Relaxed crystal structures

Cs2GaSb2 (Pnma), relaxed in r2SCAN+rVV10:
{"group": "Pnma", "cell": {"a": 18.035, "b": 11.115, "c": 8.343}, "sites": [["Cs", "8d", 0.1304, 0.0323, 0.1223], ["Cs", "8d", 0.138, 0.056, 0.6301], ["Ga", "4c", 0.4206, 0.25, 0.3607], ["Ga", "4c", 0.4219, 0.25, 0.8914], ["Sb", "4c", 0.0122, 0.25, 0.3723], ["Sb", "4c", 0.2804, 0.25, 0.3], ["Sb", "4c", 0.2815, 0.25, 0.952], ["Sb", "4c", 0.4961, 0.25, 0.6248]]}

CsGa3Sb4 (C222), relaxed in r2SCAN+rVV10:
{"group": "C222", "cell": {"a": 5.96, "b": 29.353, "c": 5.94}, "sites": [["Cs", "4k", 0.25, 0.25, 0.2863], ["Ga", "2a", 0, 0, 0], ["Ga", "2c", 0.5, 0, 0.5], ["Ga", "4g", 0, 0.3933, 0], ["Ga", "4h", 0, 0.1076, 0.5], ["Sb", "8l", 0.2564, 0.0533, 0.2579], ["Sb", "8l", 0.1803, 0.1603, 0.8243]]}

CsGa5Sb6 (P42/nnm), relaxed in r2SCAN+rVV10:
{"group": "P4_2/nnm", "origin": 1, "cell": {"a": 6.007, "c": 41.785}, "sites": [["Cs", "4e", 0.25, 0.25, 0.25], ["Ga", "4c", 0, 0.5, 0], ["Ga", "4g", 0, 0, 0.0767], ["Ga", "4g", 0, 0, 0.4286], ["Ga", "8h", 0, 0.5, 0.1485], ["Sb", "8m", 0.2447, 0.2447, 0.9629], ["Sb", "8m", 0.2634, 0.2634, 0.111], ["Sb", "8m", 0.1769, 0.1769, 0.8148]]}

CsGa5Sb6 (Pnn2), relaxed in r2SCAN+rVV10:
{"group": "Pnn2", "cell": {"a": 6.017, "b": 41.764, "c": 6.018}, "sites": [["Cs", "4c", 0.1842, 0.238, 0.993], ["Ga", "2a", 0, 0, 0.3077], ["Ga", "2b", 0, 0.5, 0.3082], ["Ga", "4c", -0.0004, 0.0713, 0.8075], ["Ga", "4c", -0.0003, 0.4233, 0.8081], ["Ga", "4c", 0, 0.3517, 0.309], ["Ga", "4c", 0.0004, 0.1483, 0.3086], ["Sb", "4c", 0.1734, 0.6849, 0.9821], ["Sb", "4c", 0.1734, 0.3151, 0.6354], ["Sb", "4c", 0.2369, 0.889, 0.5717], ["Sb", "4c", 0.236, 0.1108, 0.0445], ["Sb", "4c", 0.2448, 0.537, 0.0527], ["Sb", "4c", 0.2446, 0.4629, 0.5633]]}

Ga9Sb13 (Amm2), relaxed in r2SCAN+rVV10:
{"group": "Amm2", "cell": {"a": 4.299, "b": 50.797, "c": 6.04}, "sites": [["Ga", "2a", 0, 0, 0], ["Sb", "2b", 0.5, 0, 0.2514], ["Ga", "4e", 0.5, 0.0427, 0.5003], ["Sb", "4d", 0, 0.0428, 0.7516], ["Ga", "4d", 0, 0.0855, 0.0001], ["Sb", "4e", 0.5, 0.0854, 0.2512], ["Ga", "4e", 0.5, 0.1278, 0.5022], ["Sb", "4d", 0, 0.1283, 0.7526], ["Ga", "4d", 0, 0.1723, -0.0133], ["Sb", "4e", 0.5, 0.17, 0.246], ["Sb", "4e", 0.5, 0.2195, 0.469], ["Sb", "4d", 0, 0.2187, 0.7862]]}

GaSb (Pbam), relaxed in r2SCAN+rVV10:
{"group": "Pbam", "cell": {"a": 14.989, "b": 7.197, "c": 4.315}, "sites": [["Ga", "4g", 0.0928, 0.3329, 0], ["Sb", "4g", 0.0846, 0.7032, 0], ["Sb", "4h", 0.1706, 0.1993, 0.5], ["Ga", "4h", 0.1646, 0.8313, 0.5]]}

Cs8Ga27Sb19 (R3), relaxed in r2SCAN+rVV10:
{"group": "R3", "cell": {"a": 16.273, "c": 19.946}, "sites": [["Cs", "3a", 0, 0, 0], ["Cs", "3a", 0, 0, 0.5016], ["Cs", "9b", 0.0023, 0.2488, 0.2504], ["Cs", "9b", 0.3307, 0.4155, 0.4166], ["Sb", "9b", 0.7478, -0.0007, 0.2503], ["Ga", "9b", 0.9165, 0.336, 0.0836], ["Ga", "3a", 0, 0, 0.182], ["Ga", "3a", 0, 0, 0.8114], ["Sb", "3a", 0, 0, 0.3133], ["Ga", "3a", 0, 0, 0.6895], ["Sb", "9b", 0.1287, 0.2517, 0.0617], ["Ga", "9b", 0.875, 0.7472, 0.9345], ["Ga", "9b", 0.1289, 0.2489, 0.5649], ["Ga", "9b", 0.8809, 0.7587, 0.4449], ["Ga", "9b", 0.8647, 0.0177, 0.1472], ["Sb", "9b", 0.1413, 0.9751, 0.86], ["Sb", "9b", 0.9298, 0.1775, 0.0625], ["Ga", "9b", 0.0498, 0.8137, 0.937], ["Sb", "9b", 0.1658, 0.0249, 0.6412], ["Ga", "9b", 0.8406, 0.9903, 0.3618], ["Ga", "9b", 0.2371, 0.1823, 0.558], ["Sb", "9b", 0.7566, 0.8207, 0.438]]}

CsGa11Sb12 (C2), relaxed in r2SCAN+rVV10:
{"group": "C2", "cell": {"a": 78.037, "b": 6.064, "c": 6.056, "beta": 90.36}, "sites": [["Cs", "4c", 0.2538, 0.2043, 0.2855], ["Ga", "2a", 0, 0, 0], ["Ga", "2b", 0, 0.5, 0.5], ["Sb", "4c", 0.0197, 0.2502, 0.2518], ["Sb", "4c", 0.0197, 0.7498, 0.7514], ["Ga", "4c", 0.0394, 0, 0.5032], ["Ga", "4c", 0.0394, 0.5, 0.0031], ["Sb", "4c", 0.0591, 0.2489, 0.7559], ["Sb", "4c", 0.059, 0.7511, 0.2536], ["Ga", "4c", 0.079, 0, 0.0064], ["Ga", "4c", 0.0785, 0.5, 0.5062], ["Sb", "4c", 0.0984, 0.2522, 0.2604], ["Sb", "4c", 0.0984, 0.7477, 0.7555], ["Ga", "4c", 0.1181, 0.0001, 0.5097], ["Ga", "4c", 0.1181, 0.4999, 0.0093], ["Sb", "4c", 0.1378, 0.2429, 0.7686], ["Sb", "4c", 0.1378, 0.7572, 0.2535], ["Ga", "4c", 0.1591, -0.0003, 0.0131], ["Ga", "4c", 0.1557, 0.5001, 0.512], ["Sb", "4c", 0.1771, 0.2636, 0.2795], ["Sb", "4c", 0.177, 0.736, 0.7492], ["Ga", "4c", 0.1971, 0.0009, 0.5174], ["Ga", "4c", 0.1968, 0.4995, 0.0156], ["Sb", "4c", 0.2163, 0.8243, 0.1906], ["Sb", "4c", 0.2166, 0.175, 0.8467]]}

CsGa6Sb7 (P21), relaxed in r2SCAN+rVV10:
{"group": "P2_1", "cell": {"a": 6.05, "b": 6.05, "c": 47.613, "beta": 89.97}, "sites": [["Cs", "2a", 0.9256, 0.1796, 0.4239], ["Cs", "2a", 0.4297, 0.684, 0.4007], ["Ga", "2a", 0.75, 0.0033, 0.0002], ["Sb", "2a", 0.0006, 0.2538, 0.0323], ["Sb", "2a", 0.4994, 0.7526, 0.0323], ["Ga", "2a", 0.25, 0.0033, 0.0646], ["Ga", "2a", 0.7499, 0.5033, 0.0646], ["Sb", "2a", 0.5012, 0.2519, 0.0969], ["Sb", "2a", -0.0013, 0.7545, 0.0969], ["Ga", "2a", 0.7499, 0.0033, 0.1297], ["Ga", "2a", 0.2499, 0.5032, 0.1288], ["Sb", "2a", 0.0023, 0.2556, 0.1615], ["Sb", "2a", 0.4974, 0.7508, 0.1615], ["Ga", "2a", 0.2498, 0.0032, 0.1938], ["Ga", "2a", 0.7497, 0.5033, 0.1938], ["Sb", "2a", 0.5072, 0.2457, 0.2262], ["Sb", "2a", 0.9922, 0.7607, 0.2262], ["Ga", "2a", 0.7495, 0.0032, 0.2612], ["Ga", "2a", 0.2493, 0.5029, 0.2556], ["Sb", "2a", 0.0139, 0.2677, 0.2906], ["Sb", "2a", 0.4848, 0.7386, 0.2905], ["Ga", "2a", 0.2503, 0.0041, 0.3233], ["Ga", "2a", 0.75, 0.5041, 0.3233], ["Sb", "2a", 0.9223, 0.8315, 0.3552], ["Sb", "2a", 0.5776, 0.1763, 0.3552], ["Sb", "2a", 0.417, 0.3376, 0.469], ["Sb", "2a", 0.0838, 0.6711, 0.4691], ["Ga", "2a", 0.2505, 0.005, 0.5]]}

CsGaSb2 (Pna21), relaxed in r2SCAN+rVV10:
{"group": "Pna2_1", "cell": {"a": 17.051, "b": 5.927, "c": 5.929}, "sites": [["Cs", "4a", 0.2795, 0.9327, 0.18], ["Ga", "4a", 0, 0.2503, -0.0009], ["Sb", "4a", 0.0889, 0.9207, 0.8285], ["Sb", "4a", 0.0891, 0.5808, 0.1682]]}
